Relaxed crystal structures

Ac4Ge3 (I-43d), relaxed in r2SCAN:
{"group": "I-43d", "cell": {"a": 9.8}, "sites": [["Ac", "16c", 0.063, 0.063, 0.063], ["Ge", "12a", 0.375, 0, 0.25]]}

La4C3 (I-43d), relaxed in r2SCAN:
{"group": "I-43d", "cell": {"a": 8.509}, "sites": [["La", "16c", 0.0364, 0.0364, 0.0364], ["C", "12a", 0.375, 0, 0.25]]}

Ac4Si3 (I-43d), relaxed in r2SCAN:
{"group": "I-43d", "cell": {"a": 9.752}, "sites": [["Ac", "16c", 0.0639, 0.0639, 0.0639], ["Si", "12a", 0.375, 0, 0.25]]}

Th3Sb4 (I-43d), relaxed in HSEsol:
{"group": "I-43d", "cell": {"a": 9.336}, "sites": [["Sb", "16c", 0.0803, 0.0803, 0.0803], ["Th", "12a", 0.375, 0, 0.25]]}

Ac4Sn3 (I-43d), no spin, relaxed in r2SCAN:
{"group": "I-43d", "cell": {"a": 10.235}, "sites": [["Ac", "16c", 0.0674, 0.0674, 0.0674], ["Sn", "12a", 0.375, 0, 0.25]]}

Lu4C3 (I-43d), relaxed in r2SCAN:
{"group": "I-43d", "cell": {"a": 7.595}, "sites": [["Lu", "16c", 0.0459, 0.0459, 0.0459], ["C", "12a", 0.375, 0, 0.25]]}

Th3N4 (I-43d), relaxed in r2SCAN:
{"group": "I-43d", "cell": {"a": 7.64}, "sites": [["N", "16c", 0.056, 0.056, 0.056], ["Th", "12a", 0.375, 0, 0.25]]}

Ce3N4 (I-43d), no spin, relaxed in r2SCAN:
{"group": "I-43d", "cell": {"a": 7.413}, "sites": [["N", "16c", 0.0535, 0.0535, 0.0535], ["Ce", "12a", 0.375, 0, 0.25]]}
